Relaxed structures: F-43m AlSb(110) on Fddd RuAl2(111)

4 cells of AlSb(110) on 5 of RuAl2(111), with [1-12] along [2-1-1]; the film is strained by +3.8% and +0.1% in the plane and −0.9% along its normal. The learned potential PET-MAD placed the film on the substrate, for up to three pairs of terminations. DFT then relaxed up to 6 Å on each side of the interface, with the rest of the substrate held and the rest of the film rigid, and the same atoms of each slab alone.

The interface (164 Al, 60 Ru and 44 Sb atoms), relaxed in r2SCAN+rVV10:
268
Lattice="5.8172 4.8304 0 -11.4803 9.6608 0 0 0 57.6" pbc="T T F"
Al -1.94 2.941 6.541
Al 2.683 2.941 6.541
Al -5.368 7.772 6.541
Al -0.745 7.772 6.541
Al -4.174 12.602 6.541
Al -4.057 5.03 7.161
Al 0.566 5.03 7.161
Al 5.189 5.03 7.161
Al -7.486 9.86 7.161
Al -2.863 9.86 7.161
Ru 0.337 2.543 7.59
Ru -7.715 7.374 7.59
Ru -3.092 7.374 7.59
Ru 1.531 7.374 7.59
Ru -6.52 12.204 7.59
Ru -1.945 4.467 8.56
Ru 2.678 4.467 8.56
Ru -9.997 9.298 8.56
Ru -5.374 9.298 8.56
Ru -0.751 9.298 8.56
Al -1.963 1.862 8.81
Al -5.391 6.693 8.81
Al -0.768 6.693 8.81
Al -8.82 11.523 8.81
Al -4.197 11.523 8.81
Al -4.292 3.951 9.665
Al 0.331 3.951 9.665
Al -7.721 8.782 9.665
Al -3.098 8.782 9.665
Al -6.526 13.612 9.665
Al 0.369 1.378 10.034
Al -3.06 6.208 10.034
Al 1.563 6.208 10.034
Al -6.488 11.038 10.034
Al -1.866 11.038 10.034
Al -1.951 3.358 10.936
Al 2.672 3.358 10.936
Al -5.38 8.188 10.936
Al -0.757 8.188 10.936
Al -4.186 13.019 10.936
Ru -5.429 5.637 11.272
Ru -0.806 5.637 11.272
Ru 3.817 5.637 11.272
Ru -8.858 10.467 11.272
Ru -4.235 10.467 11.272
Ru 0.308 2.799 12.166
Ru -7.743 7.629 12.166
Ru -3.121 7.629 12.166
Ru 1.502 7.629 12.166
Ru -6.549 12.46 12.166
Al 0.254 0.249 12.457
Al -3.175 5.08 12.457
Al 1.448 5.08 12.457
Al -6.604 9.91 12.457
Al -1.981 9.91 12.457
Al -2.058 2.241 13.375
Al 2.565 2.241 13.375
Al -5.486 7.071 13.375
Al -0.864 7.071 13.375
Al -4.292 11.902 13.375
Al -0.832 4.5 13.712
Al 3.791 4.501 13.712
Al -8.883 9.331 13.712
Al -4.26 9.331 13.712
Al 0.363 9.331 13.712
Al 0.286 1.661 14.631
Al -3.143 6.492 14.631
Al 1.48 6.492 14.631
Al -6.572 11.322 14.631
Al -1.949 11.322 14.631
Ru -3.198 3.942 14.922
Ru 1.425 3.942 14.922
Ru -6.626 8.773 14.922
Ru -2.003 8.773 14.922
Ru -5.432 13.603 14.922
Ru -5.509 5.934 15.841
Ru -0.886 5.934 15.841
Ru 3.737 5.934 15.841
Ru -8.938 10.764 15.841
Ru -4.315 10.764 15.841
Al -0.94 3.385 16.131
Al 3.682 3.385 16.131
Al -8.992 8.215 16.131
Al -4.369 8.215 16.131
Al 0.254 8.215 16.131
Al 0.177 0.545 17.05
Al -3.252 5.376 17.05
Al 1.371 5.376 17.05
Al -6.681 10.206 17.05
Al -2.058 10.206 17.05
Al -3.22 2.805 17.387
Al 1.403 2.805 17.387
Al -6.649 7.636 17.387
Al -2.026 7.636 17.387
Al -5.455 12.466 17.387
Al -5.532 4.796 18.306
Al -0.909 4.796 18.306
Al 3.714 4.796 18.306
Al -8.96 9.627 18.306
Al -4.337 9.627 18.306
Ru -0.963 2.247 18.597
Ru -4.392 7.077 18.597
Ru 0.231 7.078 18.597
Ru -7.82 11.908 18.597
Ru -3.198 11.908 18.597
Ru -3.275 4.239 19.515
Ru 1.348 4.239 19.515
Ru -6.703 9.069 19.515
Ru -2.08 9.069 19.515
Ru -5.509 13.899 19.515
Al 1.294 1.689 19.806
Al -6.758 6.519 19.806
Al -2.135 6.519 19.806
Al 2.488 6.52 19.806
Al -5.563 11.35 19.806
Al -1.018 3.68 20.725
Al 3.605 3.68 20.725
Al -9.069 8.511 20.725
Al -4.446 8.511 20.725
Al 0.177 8.511 20.725
Al -0.986 1.11 21.062
Al -4.414 5.94 21.062
Al 0.209 5.94 21.062
Al -7.843 10.771 21.062
Al -3.22 10.771 21.062
Al -3.297 3.101 21.981
Al 1.326 3.101 21.981
Al -6.726 7.931 21.981
Al -2.103 7.931 21.981
Al -5.532 12.762 21.981
Ru -2.157 5.382 22.272
Ru 2.465 5.382 22.272
Ru -10.209 10.213 22.272
Ru -5.586 10.213 22.272
Ru -0.963 10.213 22.272
Ru -1.051 2.551 23.184
Ru -4.451 7.366 23.218
Ru 0.153 7.38 23.233
Ru -7.897 12.21 23.157
Ru -3.281 12.187 23.172
Al -4.523 4.823 23.481
Al 0.119 4.833 23.497
Al 4.714 4.825 23.464
Al -7.978 9.67 23.466
Al -3.326 9.661 23.485
Al 1.23 1.964 24.373
Al -6.835 6.809 24.404
Al -2.22 6.836 24.43
Al 2.403 6.804 24.409
Al -5.648 11.639 24.381
Al 2.454 4.208 24.74
Al -2.166 4.263 24.738
Al -10.258 9.048 24.716
Al -5.631 9.095 24.664
Al -0.977 9.092 24.765
Al -1.04 1.419 25.609
Al -7.919 11.123 25.629
Al -4.49 6.227 25.696
Al 0.112 6.216 25.731
Al -3.331 11.127 25.652
Ru -7.993 8.567 25.778
Ru 0.106 3.68 25.884
Ru -6.767 13.372 25.85
Ru -3.362 8.516 26.055
Ru 1.275 8.451 26.081
Ru -10.258 10.534 26.793
Ru -5.658 10.462 26.815
Ru -2.219 5.68 26.91
Ru 2.468 5.701 26.869
Ru -1.009 10.522 26.873
Al -5.903 8.029 26.998
Al -2.172 3.154 27.15
Al -1.088 8.075 27.202
Al 2.365 3.102 27.262
Al -4.62 12.832 27.285
Al 4.745 4.993 27.907
Al -8.076 9.79 27.905
Al 0.208 4.683 28.021
Al -4.494 5.017 28.067
Al -3.25 10.342 28.103
Al -3.49 7.438 28.352
Al 1.331 7.142 28.575
Al -5.715 9.833 29.199
Al -10.392 10.496 29.26
Sb -6.028 6.804 29.411
Sb 2.732 4.746 29.615
Sb -1.192 6.314 29.564
Sb -9.301 8.133 29.799
Sb -3.92 3.405 31.154
Sb -2.629 9.225 31.331
Al -1.375 4.302 31.427
Sb 0.375 2.174 31.464
Al 2.947 2.921 31.577
Al -5.892 5.243 31.582
Sb -6.602 10.674 31.575
Al -4.05 11.427 31.858
Al 1.562 6.689 33.484
Al 0.026 0.618 33.616
Sb 3.311 4.586 33.624
Sb -0.993 5.774 33.617
Sb -5.36 6.92 33.608
Al -2.808 7.809 33.589
Al -7.047 9.037 33.639
Sb -9.604 8.317 33.795
Sb 0.41 2.14 35.772
Al 2.96 3.009 35.772
Sb -3.915 3.347 35.772
Al -1.365 4.216 35.772
Al -5.689 5.424 35.772
Sb -2.422 9.386 35.772
Sb -6.746 10.593 35.772
Al -4.196 11.462 35.772
Al 0.051 0.594 37.932
Sb 3.318 4.555 37.932
Sb -1.006 5.763 37.932
Al 1.544 6.632 37.932
Sb -5.33 6.97 37.932
Al -2.78 7.839 37.932
Sb -9.655 8.178 37.932
Al -7.105 9.047 37.932
Sb 0.41 2.14 40.093
Al 2.96 3.009 40.093
Sb -3.915 3.347 40.093
Al -1.365 4.216 40.093
Al -5.689 5.424 40.093
Sb -2.422 9.386 40.093
Sb -6.746 10.593 40.093
Al -4.196 11.462 40.093
Al 0.051 0.594 42.253
Sb 3.318 4.555 42.253
Sb -1.006 5.763 42.253
Al 1.544 6.632 42.253
Sb -5.33 6.97 42.253
Al -2.78 7.839 42.253
Sb -9.655 8.178 42.253
Al -7.105 9.047 42.253
Sb 0.41 2.14 44.414
Al 2.96 3.009 44.414
Sb -3.915 3.347 44.414
Al -1.365 4.216 44.414
Al -5.689 5.424 44.414
Sb -2.422 9.386 44.414
Sb -6.746 10.593 44.414
Al -4.196 11.462 44.414
Al 0.053 0.581 46.561
Sb 3.315 4.533 46.588
Sb -1.01 5.741 46.588
Al 1.546 6.619 46.561
Sb -5.334 6.949 46.588
Al -2.778 7.826 46.561
Sb -9.658 8.156 46.588
Al -7.102 9.034 46.561
Sb 0.419 2.169 48.706
Sb -3.905 3.377 48.706
Sb -2.412 9.415 48.706
Sb -6.737 10.623 48.706
Al 2.971 3.034 48.813
Al -1.353 4.242 48.813
Al -5.678 5.449 48.813
Al -4.185 11.487 48.813
Al -0.069 0.146 50.332
Al 1.423 6.184 50.332
Al -2.901 7.391 50.332
Al -7.225 8.599 50.332
Sb 3.262 4.395 51.101
Sb -1.062 5.603 51.101
Sb -5.387 6.81 51.101
Sb -3.894 12.848 51.101

The strained slab of F-43m AlSb(110) alone (44 Al and 44 Sb atoms), relaxed in r2SCAN+rVV10:
88
Lattice="5.8172 4.8304 0 -11.4803 9.6608 0 0 0 35.84" pbc="T T F"
Sb 3.215 4.371 6.918
Sb -1.109 5.577 6.913
Sb -5.433 6.785 6.914
Sb -3.939 12.825 6.916
Al -0.118 0.127 7.675
Al 1.377 6.165 7.675
Al -2.948 7.373 7.675
Al -7.271 8.581 7.674
Al 2.933 3.013 9.206
Al -1.39 4.221 9.204
Al -5.715 5.429 9.205
Al -4.222 11.466 9.205
Sb 0.38 2.145 9.307
Sb -3.943 3.354 9.307
Sb -2.451 9.391 9.308
Sb -6.776 10.599 9.307
Sb 3.278 4.513 11.428
Sb -1.047 5.719 11.428
Sb -5.371 6.928 11.428
Sb -3.879 12.965 11.428
Al 0.014 0.555 11.451
Al 1.507 6.593 11.45
Al -2.818 7.801 11.451
Al -7.143 9.008 11.451
Sb 0.365 2.115 13.598
Al 2.915 2.984 13.597
Al -1.409 4.192 13.597
Al -5.733 5.399 13.597
Sb 1.858 8.153 13.598
Sb -2.466 9.361 13.598
Sb -6.791 10.568 13.598
Al -4.241 11.437 13.597
Al 0.007 0.569 15.758
Sb 3.274 4.53 15.758
Sb -1.05 5.738 15.758
Al 1.5 6.607 15.758
Sb -5.375 6.946 15.758
Al -2.825 7.815 15.758
Al -7.149 9.022 15.758
Sb -3.882 12.984 15.758
Sb 0.365 2.115 17.918
Al 2.915 2.984 17.918
Al -1.409 4.192 17.918
Al -5.733 5.399 17.918
Sb 1.858 8.153 17.918
Sb -2.466 9.361 17.918
Sb -6.791 10.568 17.918
Al -4.241 11.437 17.918
Al 0.007 0.569 20.079
Sb 3.274 4.53 20.079
Sb -1.05 5.738 20.079
Al 1.5 6.607 20.079
Sb -5.375 6.946 20.079
Al -2.825 7.815 20.079
Al -7.149 9.022 20.079
Sb -3.882 12.984 20.079
Sb 0.365 2.115 22.239
Al 2.915 2.984 22.239
Al -1.409 4.192 22.239
Al -5.733 5.399 22.239
Sb 1.858 8.153 22.239
Sb -2.466 9.361 22.239
Sb -6.791 10.568 22.239
Al -4.241 11.437 22.239
Al 0.009 0.556 24.386
Sb 3.27 4.509 24.413
Sb -1.054 5.716 24.413
Al 1.502 6.594 24.386
Sb -5.378 6.924 24.413
Al -2.823 7.802 24.386
Al -7.147 9.009 24.386
Sb -3.886 12.962 24.413
Sb 0.375 2.145 26.532
Sb -3.95 3.352 26.532
Sb -2.457 9.39 26.532
Sb -6.781 10.598 26.532
Al 2.927 3.01 26.638
Al -1.398 4.217 26.638
Al -5.722 5.425 26.638
Al -4.229 11.463 26.638
Al -0.114 0.121 28.157
Al 1.379 6.159 28.157
Al -2.945 7.367 28.157
Al -7.27 8.574 28.157
Sb 3.217 4.37 28.927
Sb -1.107 5.578 28.927
Sb -5.431 6.786 28.927
Sb -3.939 12.824 28.927
